Relaxed crystal structures

TaSe2 (P63/mmc), relaxed in vdW-DF3-opt2:
{"group": "P6_3/mmc", "cell": {"a": 3.441, "c": 12.905}, "sites": [["Ta", "2c", "1/3", "2/3", 0.25], ["Se", "4f", "1/3", "2/3", 0.6197]]}

Ta2NbTe6 (C2/m), relaxed in vdW-DF3-opt2:
{"group": "C2/m", "cell": {"a": 14.712, "b": 3.646, "c": 9.396, "beta": 110.76}, "sites": [["Ta", "4i", 0.3619, 0, 0.7111], ["Nb", "2a", 0, 0, 0], ["Te", "4i", 0.0033, 0, 0.3091], ["Te", "4i", 0.2966, 0, 0.3799], ["Te", "4i", 0.3497, 0, 0.9885]]}

Ta2NbTe6 (P-31m), relaxed in vdW-DF3-opt2:
{"group": "P-31m", "cell": {"a": 6.364, "c": 6.805}, "sites": [["Nb", "1a", 0, 0, 0], ["Ta", "2c", "1/3", "2/3", 0], ["Te", "6k", 0.3342, 0, 0.2685]]}

TaTeS (P21/m), relaxed in vdW-DF3-opt2:
{"group": "P2_1/m", "cell": {"a": 6.511, "b": 3.433, "c": 6.117, "beta": 90.3}, "sites": [["Ta", "2e", 0.1856, 0.25, 0.0133], ["Te", "2e", 0.569, 0.25, 0.2553], ["S", "2e", 0.9152, 0.25, 0.729]]}

TaTeS (P2/m), relaxed in vdW-DF3-opt2:
{"group": "P2/m", "cell": {"a": 5.984, "b": 3.476, "c": 6.619, "beta": 96.81}, "sites": [["Ta", "1a", 0, 0, 0], ["Ta", "1e", 0.5, 0.5, 0], ["Te", "2m", 0.706, 0, 0.2989], ["S", "2n", 0.1944, 0.5, 0.2204]]}

Ta2NbSe2S4 (Cm), relaxed in vdW-DF3-opt2:
{"group": "Cm", "cell": {"a": 5.813, "b": 10.068, "c": 6.481, "beta": 107.26}, "sites": [["Ta", "4b", 0, 0.165, 0], ["Nb", "2a", 0.4959, 0, 0.0012], ["Se", "4b", 0.2582, 0.3327, 0.2806], ["S", "2a", 0.0807, 0, 0.7474], ["S", "2a", 0.2472, 0, 0.2524], ["S", "4b", 0.0849, 0.3327, 0.7547]]}

TaNbS4 (Pm), relaxed in vdW-DF3-opt2:
{"group": "Pm", "cell": {"a": 5.757, "b": 3.313, "c": 6.325, "beta": 107.53}, "sites": [["Ta", "1a", 0, 0, 0], ["Nb", "1b", 0.5119, 0.5, -0.0003], ["S", "1a", 0.5863, 0, 0.7365], ["S", "1a", 0.76, 0, 0.2619], ["S", "1b", 0.0878, 0.5, 0.7424], ["S", "1b", 0.258, 0.5, 0.2563]]}

TaNbS4 (Pm), relaxed in optB86b-vdW:
{"group": "Pm", "cell": {"a": 5.762, "b": 3.316, "c": 6.373, "beta": 107.41}, "sites": [["Ta", "1a", 0, 0, 0], ["Nb", "1b", 0.5121, 0.5, -0.0003], ["S", "1a", 0.5871, 0, 0.7386], ["S", "1a", 0.7595, 0, 0.26], ["S", "1b", 0.0886, 0.5, 0.7446], ["S", "1b", 0.2574, 0.5, 0.2543]]}

TaTe2 (C2/m), relaxed in vdW-DF3-opt2:
{"group": "C2/m", "cell": {"a": 14.763, "b": 3.639, "c": 9.401, "beta": 111.07}, "sites": [["Ta", "2a", 0, 0, 0], ["Ta", "4i", 0.3623, 0, 0.7114], ["Te", "4i", 0.0032, 0, 0.3087], ["Te", "4i", 0.2963, 0, 0.3801], ["Te", "4i", 0.3505, 0, 0.9888]]}

Ta2NbSe2S4 (Cmcm), relaxed in vdW-DF3-opt2:
{"group": "Cmcm", "cell": {"a": 10.078, "b": 5.815, "c": 12.156}, "sites": [["Nb", "4c", 0, -0.0112, 0.25], ["Ta", "8g", 0.3298, 0.0005, 0.25], ["Se", "8f", 0, 0.3301, 0.1114], ["S", "16h", 0.3324, 0.3294, 0.1213]]}
